Relaxed structures from a DFT study of interstitial H near the interface of HfO2/SiO2 on Si(001)

They can include metastable forms and reference structures, such as a clean host or a free molecule. Learned potentials proposed many of the starting structures, and made any amorphous part.

A periodic cell (H5Hf33O130Si122, charge -1), relaxed in r2SCAN:
290
Lattice="10.8885 0 0 0 10.8885 0 1.0762 -0.3654 37.9438" pbc="T T T"
O 2.851 2.751 0.112
O 8.314 8.134 0.163
Si 9.459 9.288 0.246
Si 4.031 3.874 0.274
Si 1.591 1.754 0.406
Si 1.999 7.065 0.363
Si 4.095 9.404 0.4
Si 7.199 6.993 0.48
Si 7.508 1.818 0.555
Si 9.177 3.6 0.585
Si 0.238 8.167 1.526
Si 2.823 0.071 1.597
Si 5.67 2.8 1.638
Si 8.482 0.04 1.698
Si 3.026 5.483 1.706
Si 5.629 8.217 1.723
Si 0.098 2.79 1.834
Si 8.306 5.407 1.779
Si 4.265 1.399 2.962
Si 9.78 6.816 2.983
Si 1.525 9.552 2.983
Si 7.029 9.595 3.03
Si 6.923 4.127 3.143
Si 1.555 4.181 3.057
Si 4.34 6.827 3.113
Si 9.78 1.32 3.175
Si 5.624 0.049 4.37
Si 8.345 2.729 4.426
Si 2.921 2.76 4.362
Si 0.209 5.513 4.428
Si 2.908 8.211 4.373
Si 8.399 8.191 4.354
Si 0.251 -0.026 4.475
Si 5.642 5.491 4.519
Si 1.598 1.393 5.775
Si 6.975 1.388 5.769
Si 4.244 4.105 5.784
Si 9.727 4.115 5.765
Si 1.563 6.87 5.771
Si 7.053 6.862 5.792
Si 9.727 9.528 5.779
Si 4.279 9.566 5.753
Si 2.943 0.041 7.149
Si 8.352 0.021 7.104
Si 0.205 2.748 7.122
Si 5.628 2.756 7.123
Si 2.904 5.492 7.122
Si 5.658 8.214 7.129
Si 11.088 8.193 7.146
Si 8.387 5.478 7.154
Si 4.305 1.406 8.51
Si 9.705 1.383 8.47
Si 1.555 4.133 8.48
Si 6.987 4.111 8.486
Si 4.289 6.829 8.481
Si 9.737 6.849 8.519
Si 1.562 9.553 8.495
Si 7.018 9.574 8.502
Si 11.046 0.003 9.828
Si 8.327 2.734 9.841
Si 2.947 2.803 9.833
Si 2.945 8.196 9.847
Si 5.675 0.052 9.863
Si 5.641 5.472 9.86
Si 11.093 5.48 9.854
Si 8.366 8.211 9.877
Si 1.552 1.404 11.074
Si 9.67 4.136 11.151
Si 1.582 6.834 11.209
Si 6.98 6.85 11.221
Si 4.334 9.559 11.194
Si 7.005 1.386 11.284
Si 4.307 4.129 11.273
Si 9.701 9.566 11.28
Si 2.929 0.075 12.412
Si 11.04 2.725 12.382
Si 2.962 5.535 12.617
Si 8.335 5.489 12.564
Si 5.679 8.225 12.633
Si 11.122 8.19 12.573
Si 8.328 0.021 12.695
Si 5.648 2.748 12.671
Si 1.52 4.047 13.704
Si 1.623 9.626 13.789
Si 4.23 1.315 13.924
Si 9.815 1.397 13.871
Si 9.732 6.844 13.918
Si 7.008 4.152 14.024
Si 4.258 6.955 14.053
Si 7.014 9.525 14.156
Si 2.486 2.411 15.046
Si 8.74 2.993 15.149
Si 10.931 5.202 15.056
H 9.98 9.841 15.07
Si 11.18 -0.006 15.225
Si 3.27 8.8 15.233
Si 5.086 10.423 15.229
Si 5.883 5.819 15.306
O 1.401 1.319 15.511
Si 8.284 7.913 15.455
O 9.832 4.12 15.686
O 7.082 6.825 15.772
H 0.838 5.825 16.14
O 2.989 3.233 16.373
O 8.192 2.201 16.484
H 5.357 -0.018 16.628
O 5.142 5.407 16.709
O 2.548 8.645 16.735
O 11.36 10.39 16.829
O 8.953 8.097 16.968
Si 1.376 9.353 17.637
Si 2.583 3.311 17.925
O 6.48 3.526 17.9
Si 7.874 2.706 17.979
O 10.056 5.903 17.999
O 1.07 3.927 18.095
Si 5.311 4.622 18.095
Si 9.84 7.503 18.188
O 11.293 8.204 18.272
O 9.225 3.463 18.51
O 2.696 1.835 18.565
O 3.825 4.157 18.584
Si 10.511 4.477 18.631
O 7.485 1.485 18.949
O 2.103 10.135 18.876
O 5.919 5.541 19.295
Si 2.126 0.712 19.557
O 9.043 7.734 19.63
O 0.611 1.222 19.905
O 6.685 10.076 19.986
Si 7.552 0.553 20.246
O 10.728 4.73 20.214
O 9.142 0.254 20.464
Si 6.373 5.174 20.801
O 2.992 0.632 20.922
Si 10.419 1.021 21.056
O 7.824 4.537 21.103
Si 9.214 7.984 21.217
Hf 6.008 8.797 21.293
O 5.279 4.144 21.456
O 6.365 6.651 21.505
O 7.082 1.224 21.637
O 10.36 8.96 21.621
O 3.264 5.768 21.676
Hf 9.725 4.461 21.811
O 10.055 2.412 21.897
O 4.156 8.246 21.913
O 7.858 8.548 22.04
O 9.34 6.576 22.084
O 2.834 3.165 22.206
Si 3.889 4.373 22.211
O 1.555 7.703 22.163
O 11.068 0.285 22.352
Si 3.019 7.194 22.38
O 5.43 10.268 22.576
Hf 3.149 1.052 22.822
Hf 0.701 9.243 23.134
O 11.288 4.818 23.151
Hf 7.585 6.627 23.311
O 2.596 9.963 23.306
Hf 6.586 0.862 23.522
O 4.914 1.972 23.588
O 1.585 1.826 23.763
O 6.468 5.009 23.83
O 3.844 4.612 23.869
Hf 10.437 1.551 23.953
O 8.41 1.995 24.002
O 8.859 4.868 23.958
O 5.889 7.614 24.046
O 3.349 7.212 24.057
Hf 4.455 9.193 24.113
Hf 1.843 3.841 24.181
Hf 10.427 6.042 24.726
O 11.459 7.84 24.67
O 10.629 10.615 24.741
O 8.72 7.453 24.78
O 6.22 10.161 24.894
Hf 7.51 3.615 25.015
Hf 5.046 5.935 24.992
O 3.718 0.361 25.064
O 10.992 3.086 25.269
O 6.588 1.681 25.549
O 1.376 5.494 25.471
Hf 4.549 2.215 25.725
O 2.72 3.022 25.91
O 5.595 4.024 25.948
Hf 2.158 7.329 26.008
O 3.718 8.787 26.024
O 6.696 6.288 26.337
O 3.76 6.034 26.514
O 8.603 9.776 26.521
O 9.784 6.006 26.605
Hf 6.823 -0.228 26.752
Hf 8.298 7.594 26.773
Hf 10.522 10.428 26.789
O 1.454 0.784 26.853
O 7.998 3.769 26.912
O 1.284 9.133 26.868
Hf 3.024 10.487 26.896
O 9.921 1.459 27.041
Hf 0.938 2.724 27.156
O 4.693 0.904 27.357
O 6.486 8.837 27.558
Hf 6.509 4.925 27.896
O 9.978 7.958 28.012
O 1.945 6.916 28.072
O 7.265 1.144 28.196
O 10.389 3.925 28.204
O 2.235 3.806 28.322
Hf 8.876 2.507 28.379
O 4.9 3.683 28.465
Hf 3.379 5.483 28.494
O 8.025 6.183 28.551
Hf 9.956 5.868 28.743
O 5.223 6.403 28.853
O 2.776 9.731 28.863
O 10.618 10.344 28.877
Hf 0.836 8.524 28.974
Hf 5.594 1.887 29.207
O 0.922 1.879 29.35
O 7.296 3.48 29.406
Hf 5.758 8.345 29.385
O 5.405 10.506 29.671
O 3.721 1.521 29.896
O 11.066 6.951 30.11
Hf 2.352 2.985 30.2
O 9.277 1.894 30.275
O 2.899 5.128 30.381
O 7.374 8.221 30.363
Hf 3.596 10.378 30.521
Hf 10.896 0.502 30.584
O 9.533 4.679 30.736
O 4.397 8.486 30.887
O 0.927 9.375 30.883
O 5.845 2.515 31.239
Hf 7.925 3.258 31.394
O 1.939 0.871 31.605
O 1.049 3.701 31.653
Si 7.705 8.416 31.932
Si 10.57 4.518 31.955
O 3.496 3.394 32.068
O 7.064 4.942 32.067
Hf 11.16 7.882 32.134
O 9.167 7.855 32.19
O 9.875 0.102 32.274
O 2.388 7.226 32.254
O 7.457 9.963 32.309
Si 4.825 2.612 32.512
Hf 2.507 5.198 32.458
O 7.803 1.717 32.621
O 11.229 5.829 32.618
O 6.495 7.602 32.749
O 3.203 9.851 32.699
Si 8.402 0.258 32.919
O 4.252 1.129 32.882
O 4.717 5.957 32.938
Si 2.738 0.488 32.993
Hf 4.049 7.966 32.955
O 9.748 3.608 33.057
Si 6.367 5.95 33.086
O 5.435 3.33 33.842
O 11.185 8.738 33.92
O 1.913 0.791 34.311
O 2.43 5.215 34.417
O 8.252 0.08 34.541
O 7.177 5.848 34.498
Si 9.97 3.454 34.721
O 3.405 7.632 34.809
O 11.496 2.898 35.052
O 8.771 2.527 35.242
O 9.246 7.482 35.223
O 3.474 2.555 35.312
O 9.627 4.931 35.268
Si 1.944 1.972 35.436
Si 5.102 2.813 35.372
Si 2.43 6.47 35.438
Si 10.742 8.157 35.353
O 6.184 1.582 35.511
Si 8.474 6.077 35.465
Si 7.798 1.257 35.554
O 11.809 6.996 35.713
O 5.431 3.824 36.606
O 10.796 9.243 36.587
O 1.851 1.286 36.898
O 2.854 5.904 36.899
O 7.852 6.013 36.962
O 8.147 0.8 37.05
H 5.816 9.61 37.129
H 10.731 3.652 37.194
O 4.09 7.903 37.859

A periodic cell (H5Hf33O130Si122, charge -1), relaxed in r2SCAN:
290
Lattice="10.8885 0 0 0 10.8885 0 1.0762 -0.3654 37.9438" pbc="T T T"
O 2.863 2.726 0.106
O 8.325 8.109 0.158
Si 9.47 9.264 0.244
Si 4.043 3.85 0.27
Si 1.602 1.73 0.402
Si 2.012 7.044 0.36
Si 4.111 9.381 0.401
Si 7.208 6.97 0.477
Si 7.519 1.793 0.553
Si 9.19 3.574 0.587
Si 0.249 8.142 1.524
Si 2.834 0.046 1.596
Si 5.681 2.775 1.635
Si 8.492 0.014 1.698
Si 3.037 5.458 1.704
Si 5.641 8.191 1.727
Si 0.111 2.762 1.837
Si 8.315 5.382 1.776
Si 4.278 1.374 2.962
Si 9.79 6.791 2.982
Si 1.536 9.525 2.982
Si 7.041 9.569 3.035
Si 6.933 4.101 3.141
Si 1.569 4.154 3.059
Si 4.351 6.799 3.115
Si 9.792 1.29 3.179
Si 5.634 0.023 4.372
Si 2.935 2.732 4.367
Si 8.354 2.703 4.425
Si 0.219 5.487 4.428
Si 2.918 8.185 4.373
Si 8.411 8.162 4.359
Si 5.652 5.461 4.522
Si 0.264 10.828 4.479
Si 1.615 1.359 5.777
Si 6.986 1.361 5.772
Si 4.258 4.076 5.795
Si 9.738 4.086 5.764
Si 1.573 6.843 5.773
Si 7.064 6.831 5.797
Si 4.289 9.538 5.755
Si 9.742 9.493 5.787
Si 8.367 -0.006 7.104
Si 0.218 2.716 7.115
Si 5.641 2.723 7.136
Si 2.913 5.467 7.126
Si 5.667 8.188 7.129
Si 2.957 0.009 7.161
Si 8.399 5.445 7.16
Si 0.212 8.155 7.162
Si 4.32 1.374 8.529
Si 9.721 1.357 8.471
Si 1.558 4.102 8.474
Si 7.002 4.079 8.498
Si 4.291 6.813 8.485
Si 9.748 6.804 8.539
Si 1.572 9.524 8.509
Si 7.028 9.552 8.495
Si 11.055 -0.019 9.837
Si 2.943 2.775 9.831
Si 5.698 0.017 9.88
Si 8.355 2.702 9.853
Si 5.644 5.448 9.853
Si 11.107 5.428 9.875
Si 2.955 8.172 9.87
Si 8.374 8.192 9.87
Si 1.576 1.361 11.089
Si 9.698 4.074 11.201
Si 1.587 6.793 11.22
Si 6.988 6.828 11.201
Si 4.345 9.544 11.22
Si 7.052 1.345 11.298
Si 4.308 4.1 11.259
Si 9.727 9.52 11.282
Si 2.909 0.028 12.453
Si 11.072 2.642 12.451
Si 8.347 5.487 12.545
Si 5.671 2.727 12.628
Si 2.97 5.503 12.62
Si 5.678 8.178 12.63
Si 11.178 8.199 12.582
Si 8.363 -0.045 12.73
Si 1.523 4.032 13.739
Si 1.443 9.786 13.838
Si 4.273 1.317 13.897
Si 9.74 6.851 13.893
Si 9.785 1.363 13.972
Si 6.95 4.197 13.964
Si 4.199 6.98 14.062
Si 6.985 9.49 14.161
Si 2.657 2.514 15.084
Si 8.64 3.047 15.117
Si 10.901 5.202 15.051
Si 3.151 8.854 15.156
Si 5.048 10.403 15.216
Si 5.817 5.82 15.298
Si 8.246 7.855 15.448
O 1.711 1.336 15.699
O 9.778 4.131 15.659
Si 11.085 0.734 15.846
O 7.062 6.775 15.769
H 0.792 5.823 16.148
O 8.011 2.309 16.446
O 3.1 3.372 16.408
H 5.325 -0.058 16.621
O 11.177 10.187 16.639
O 5.143 5.39 16.725
O 2.502 8.642 16.697
H 10.492 1.58 16.919
O 8.928 8.097 16.947
Si 1.303 9.329 17.556
Si 2.586 3.403 17.938
Si 7.817 2.726 17.985
O 1.049 3.969 18.049
O 10.005 5.905 17.993
O 6.413 3.529 18.065
Si 5.28 4.673 18.147
Si 9.799 7.501 18.182
O 11.256 8.2 18.265
O 9.192 3.466 18.481
O 2.685 1.919 18.563
Si 10.478 4.477 18.608
O 3.782 4.263 18.658
O 1.988 10.247 18.718
O 7.505 1.442 18.9
O 5.902 5.636 19.306
Si 2.082 0.768 19.503
O 9.011 7.745 19.625
O 0.579 1.285 19.884
O 6.684 10.063 19.97
Si 7.548 0.544 20.221
O 10.712 4.714 20.191
O 9.136 0.25 20.464
Si 6.377 5.2 20.793
O 2.947 0.607 20.862
Si 10.405 1.037 21.044
O 7.825 4.549 21.07
Si 9.201 7.992 21.213
Hf 6.008 8.793 21.285
O 5.285 4.158 21.432
O 6.376 6.661 21.526
O 7.066 1.229 21.603
O 10.36 8.96 21.603
O 3.256 5.767 21.66
Hf 9.718 4.469 21.798
O 10.039 2.419 21.896
O 4.156 8.24 21.898
O 7.856 8.566 22.045
O 9.331 6.582 22.075
O 1.554 7.705 22.146
O 2.841 3.157 22.164
Si 3.889 4.371 22.182
O 11.073 0.291 22.327
Si 3.017 7.191 22.367
O 5.416 10.271 22.555
Hf 3.14 1.044 22.766
O 11.289 4.819 23.133
Hf 0.7 9.244 23.117
Hf 7.584 6.633 23.321
O 2.595 9.965 23.279
Hf 6.582 0.861 23.494
O 4.9 1.958 23.558
O 1.593 1.824 23.734
O 3.845 4.602 23.843
O 6.47 5.006 23.818
Hf 10.439 1.55 23.939
O 8.859 4.87 23.949
O 8.409 1.987 23.986
O 3.347 7.208 24.043
O 5.885 7.614 24.049
Hf 4.451 9.196 24.104
Hf 1.845 3.837 24.159
Hf 10.431 6.04 24.715
O 11.464 7.837 24.654
O 10.636 10.612 24.722
O 8.731 7.459 24.777
O 6.226 10.159 24.869
Hf 7.507 3.61 25.003
Hf 5.042 5.926 24.978
O 3.72 0.343 25.052
O 10.997 3.08 25.249
O 6.58 1.679 25.521
O 1.38 5.488 25.453
Hf 4.542 2.203 25.696
O 2.718 3.019 25.889
O 5.59 4.015 25.932
Hf 2.159 7.324 25.997
O 3.718 8.78 26.014
O 6.702 6.278 26.321
O 3.76 6.027 26.5
O 8.608 9.774 26.508
O 9.792 6.002 26.595
Hf 6.826 -0.233 26.729
O 1.459 0.781 26.839
Hf 8.301 7.59 26.768
Hf 10.527 10.426 26.774
O 7.998 3.761 26.898
O 1.285 9.127 26.857
Hf 3.027 10.481 26.889
O 9.926 1.457 27.023
Hf 0.942 2.721 27.141
O 4.693 0.906 27.34
O 6.491 8.834 27.541
Hf 6.512 4.92 27.884
O 9.977 7.951 28.006
O 1.946 6.91 28.059
O 7.266 1.141 28.172
O 10.392 3.918 28.189
O 2.24 3.799 28.307
Hf 8.879 2.5 28.365
O 4.904 3.685 28.46
Hf 3.383 5.477 28.484
O 8.028 6.175 28.54
Hf 9.96 5.86 28.735
O 5.226 6.402 28.837
O 2.778 9.725 28.855
O 10.622 10.339 28.861
Hf 0.837 8.517 28.963
Hf 5.597 1.884 29.191
O 0.925 1.873 29.337
O 7.301 3.472 29.393
Hf 5.763 8.343 29.372
O 5.41 10.501 29.654
O 3.725 1.515 29.882
O 11.071 6.941 30.098
Hf 2.356 2.978 30.187
O 9.279 1.882 30.259
O 2.9 5.121 30.369
O 7.378 8.214 30.35
Hf 3.604 10.372 30.511
Hf 10.9 0.495 30.571
O 9.54 4.667 30.727
O 4.406 8.482 30.877
O 0.924 9.366 30.872
O 5.851 2.504 31.226
Hf 7.929 3.248 31.383
O 1.942 0.861 31.592
O 1.055 3.69 31.644
Si 10.577 4.507 31.947
Si 7.711 8.407 31.92
O 3.505 3.386 32.054
O 7.071 4.931 32.059
Hf 11.165 7.872 32.127
O 2.395 7.216 32.243
O 9.172 7.845 32.177
O 9.881 0.095 32.262
O 7.464 9.954 32.297
Hf 2.514 5.188 32.45
Si 4.831 2.601 32.501
O 7.809 1.708 32.611
O 11.236 5.819 32.608
O 6.503 7.592 32.738
O 3.204 9.84 32.686
Si 8.409 0.249 32.909
O 4.256 1.117 32.864
O 4.724 5.948 32.928
Hf 4.054 7.957 32.946
Si 2.741 0.478 32.981
O 9.757 3.596 33.05
Si 6.375 5.94 33.078
O 5.44 3.314 33.834
O 11.189 8.723 33.914
O 1.919 0.779 34.301
O 2.439 5.203 34.408
O 8.26 0.068 34.531
O 7.184 5.837 34.49
Si 9.979 3.44 34.715
O 3.412 7.62 34.799
O 11.505 2.884 35.047
O 8.781 2.512 35.234
O 9.253 7.467 35.217
O 3.483 2.538 35.304
O 9.633 4.916 35.263
Si 10.749 8.141 35.348
Si 1.952 1.957 35.431
Si 5.111 2.796 35.365
Si 2.44 6.456 35.431
Si 7.809 1.241 35.548
O 6.195 1.565 35.502
Si 8.48 6.062 35.461
O 11.818 6.98 35.704
O 5.44 3.804 36.602
O 10.806 9.223 36.586
O 1.861 1.268 36.892
O 2.866 5.889 36.891
O 8.16 0.782 37.043
O 7.858 5.995 36.956
H 5.835 9.585 37.13
H 10.743 3.624 37.195
O 4.107 7.88 37.858

A periodic cell (H5Hf33O130Si122, charge -1), relaxed in r2SCAN:
290
Lattice="10.8885 0 0 0 10.8885 0 1.0762 -0.3654 37.9438" pbc="T T T"
O 2.866 2.732 0.105
O 8.33 8.114 0.157
Si 9.474 9.27 0.243
Si 4.046 3.856 0.269
Si 1.607 1.735 0.402
Si 2.017 7.049 0.36
Si 4.115 9.385 0.395
Si 7.214 6.974 0.477
Si 7.524 1.798 0.552
Si 9.195 3.578 0.582
Si 0.256 8.15 1.52
Si 2.84 0.052 1.59
Si 5.687 2.783 1.631
Si 8.498 0.021 1.696
Si 3.043 5.465 1.702
Si 5.646 8.198 1.722
Si 0.116 2.769 1.834
Si 8.323 5.387 1.772
Si 4.283 1.38 2.954
Si 9.799 6.796 2.974
Si 1.542 9.534 2.978
Si 7.047 9.575 3.028
Si 6.941 4.107 3.136
Si 1.574 4.162 3.054
Si 4.357 6.807 3.111
Si 9.798 1.298 3.175
Si 8.421 8.167 4.345
Si 5.641 0.032 4.363
Si 2.942 2.741 4.357
Si 8.361 2.711 4.421
Si 0.226 5.495 4.422
Si 2.925 8.193 4.367
Si 5.662 5.469 4.515
Si 0.271 10.839 4.475
Si 4.298 9.548 5.744
Si 1.622 1.374 5.77
Si 6.991 1.369 5.763
Si 4.264 4.084 5.784
Si 9.745 4.096 5.758
Si 7.079 6.838 5.783
Si 1.579 6.852 5.766
Si 9.747 9.499 5.776
Si 2.964 0.021 7.146
Si 8.37 -0.001 7.091
Si 0.225 2.73 7.111
Si 5.649 2.735 7.126
Si 2.922 5.477 7.114
Si 5.683 8.196 7.109
Si 8.407 5.454 7.154
Si 0.216 8.164 7.151
Si 4.325 1.385 8.515
Si 9.721 1.364 8.45
Si 1.568 4.122 8.47
Si 7.008 4.087 8.491
Si 4.315 6.82 8.459
Si 9.755 6.815 8.532
Si 1.58 9.536 8.489
Si 7.036 9.553 8.488
Si 11.05 -0.017 9.812
Si 8.361 2.705 9.839
Si 2.959 2.793 9.821
Si 5.657 5.465 9.845
Si 2.977 8.182 9.827
Si 5.703 0.025 9.863
Si 11.114 5.444 9.875
Si 8.373 8.191 9.87
Si 1.557 1.387 11.05
Si 9.683 4.092 11.184
Si 1.622 6.827 11.186
Si 7.007 6.817 11.217
Si 4.361 9.534 11.196
Si 7.05 1.344 11.284
Si 4.324 4.118 11.252
Si 9.733 9.524 11.268
Si 2.942 0.081 12.377
Si 11.066 2.672 12.42
Si 5.689 2.741 12.617
Si 2.968 5.516 12.602
Si 8.409 5.528 12.573
Si 11.1 8.103 12.556
Si 5.693 8.182 12.637
Si 8.349 -0.057 12.715
Si 1.454 4.12 13.721
Si 1.628 9.592 13.709
Si 4.219 1.385 13.865
Si 9.784 1.353 13.926
Si 7.023 4.156 13.958
Si 9.575 7.032 13.969
Si 4.255 6.931 14.055
Si 6.953 9.514 14.178
Si 2.569 2.574 15.029
Si 10.82 5.341 14.997
Si 0.551 0.189 15.148
Si 8.719 3.031 15.153
Si 3.258 8.809 15.191
Si 5.017 10.493 15.175
Si 5.856 5.741 15.299
O 1.572 1.395 15.586
O 9.803 4.168 15.649
O 7.098 6.672 15.805
H 0.778 5.889 16.091
Si 7.552 8.209 16.116
O 3.048 3.34 16.389
O 8.157 2.253 16.488
H 5.284 0.051 16.574
O 11.205 10.276 16.574
O 5.112 5.327 16.701
O 2.486 8.664 16.673
O 8.897 8.144 17.062
H 6.534 8.737 17.08
Si 1.286 9.371 17.522
Si 2.588 3.39 17.931
Si 7.874 2.72 18.002
O 6.464 3.514 18.001
O 10.04 5.934 18.025
O 1.068 3.985 18.075
Si 5.305 4.632 18.128
Si 9.803 7.522 18.234
O 11.238 8.266 18.252
O 2.681 1.905 18.547
O 9.231 3.482 18.509
O 3.814 4.211 18.645
Si 10.508 4.505 18.634
O 1.975 10.259 18.698
O 7.538 1.458 18.937
O 5.928 5.592 19.291
Si 2.077 0.769 19.498
O 9.041 7.728 19.692
O 0.576 1.292 19.881
O 6.706 10.066 19.992
Si 7.567 0.545 20.249
O 10.735 4.735 20.22
O 9.152 0.243 20.5
Si 6.386 5.189 20.792
O 2.945 0.604 20.855
Si 10.425 1.038 21.061
O 7.836 4.546 21.083
Si 9.209 7.989 21.273
Hf 6.016 8.787 21.291
O 5.287 4.156 21.435
O 6.383 6.653 21.518
O 7.076 1.234 21.624
O 3.255 5.765 21.666
O 10.346 8.976 21.668
Hf 9.727 4.466 21.815
O 10.051 2.417 21.913
O 4.164 8.233 21.903
O 9.348 6.578 22.128
O 7.85 8.552 22.083
O 2.843 3.154 22.161
Si 3.89 4.369 22.184
O 1.559 7.713 22.153
O 11.12 0.303 22.334
Si 3.02 7.191 22.374
O 5.428 10.261 22.564
Hf 3.141 1.045 22.761
O 11.294 4.814 23.149
Hf 0.718 9.25 23.145
Hf 7.579 6.621 23.338
O 2.617 9.966 23.286
Hf 6.586 0.852 23.508
O 4.9 1.945 23.565
O 1.611 1.826 23.755
O 3.847 4.595 23.847
O 6.468 4.992 23.827
Hf 10.451 1.551 23.952
O 8.419 1.974 24.004
O 8.861 4.857 23.968
O 3.347 7.203 24.05
O 5.883 7.6 24.06
Hf 4.458 9.192 24.116
Hf 1.853 3.838 24.176
Hf 10.43 6.04 24.722
O 11.469 7.836 24.669
O 10.648 10.611 24.731
O 8.727 7.45 24.791
O 6.232 10.149 24.881
Hf 7.51 3.599 25.014
Hf 5.041 5.914 24.989
O 3.727 0.335 25.072
O 11.004 3.074 25.262
O 6.581 1.671 25.53
O 1.379 5.486 25.466
Hf 4.542 2.193 25.705
O 2.724 3.02 25.907
O 5.592 4.006 25.944
Hf 2.163 7.319 26.01
O 3.722 8.772 26.025
O 6.703 6.27 26.329
O 3.761 6.019 26.511
O 8.613 9.77 26.517
O 9.796 5.998 26.605
Hf 6.832 -0.239 26.741
Hf 8.303 7.584 26.78
Hf 10.532 10.422 26.786
O 1.465 0.776 26.851
O 8.001 3.755 26.908
O 1.29 9.123 26.869
Hf 3.032 10.474 26.902
O 9.931 1.452 27.034
Hf 0.947 2.715 27.155
O 4.697 0.904 27.354
O 6.496 8.829 27.551
Hf 6.514 4.915 27.893
O 9.98 7.947 28.017
O 1.952 6.906 28.071
O 7.27 1.136 28.182
O 10.395 3.913 28.198
O 2.241 3.796 28.321
Hf 8.883 2.495 28.375
O 4.905 3.683 28.473
Hf 3.388 5.473 28.496
O 8.031 6.17 28.548
Hf 9.963 5.855 28.743
O 5.23 6.398 28.846
O 2.781 9.719 28.868
O 10.625 10.335 28.87
Hf 0.84 8.512 28.974
Hf 5.6 1.88 29.198
O 0.928 1.868 29.346
O 7.304 3.467 29.401
Hf 5.766 8.338 29.381
O 5.415 10.495 29.663
O 3.729 1.51 29.892
O 11.075 6.936 30.107
Hf 2.36 2.973 30.198
O 9.283 1.879 30.269
O 2.906 5.116 30.381
O 7.383 8.209 30.357
Hf 3.61 10.369 30.521
Hf 10.903 0.49 30.581
O 9.541 4.665 30.732
O 4.41 8.477 30.886
O 0.923 9.362 30.881
O 5.853 2.501 31.232
Hf 7.931 3.244 31.39
O 1.945 0.857 31.599
O 1.056 3.686 31.651
Si 7.713 8.403 31.927
Si 10.578 4.503 31.952
O 3.504 3.38 32.065
O 7.072 4.929 32.062
Hf 11.167 7.867 32.134
O 9.174 7.84 32.186
O 9.883 0.092 32.271
O 2.397 7.212 32.25
O 7.466 9.95 32.303
Si 4.833 2.596 32.507
Hf 2.515 5.183 32.458
O 7.809 1.704 32.617
O 11.237 5.814 32.616
O 6.504 7.589 32.745
O 3.207 9.835 32.694
Si 8.41 0.245 32.916
O 4.26 1.111 32.87
O 4.726 5.943 32.935
Si 2.744 0.473 32.989
Hf 4.056 7.952 32.953
O 9.755 3.593 33.053
Si 6.376 5.936 33.083
O 5.445 3.311 33.837
O 11.193 8.723 33.917
O 1.921 0.776 34.307
O 2.439 5.201 34.416
O 8.259 0.064 34.537
O 7.187 5.833 34.493
Si 9.979 3.438 34.718
O 3.413 7.618 34.805
O 11.506 2.882 35.047
O 8.781 2.51 35.237
O 9.256 7.467 35.218
O 3.484 2.539 35.305
O 9.636 4.915 35.265
Si 1.954 1.957 35.433
Si 5.112 2.796 35.369
Si 2.44 6.455 35.437
Si 10.751 8.142 35.351
O 6.195 1.565 35.509
Si 8.484 6.061 35.462
Si 7.809 1.24 35.552
O 11.819 6.981 35.709
O 5.442 3.809 36.601
O 10.808 9.228 36.584
O 1.863 1.27 36.894
O 2.867 5.888 36.896
O 8.162 0.78 37.046
O 7.862 5.997 36.958
H 5.838 9.59 37.125
H 10.751 3.628 37.191
O 4.112 7.883 37.853
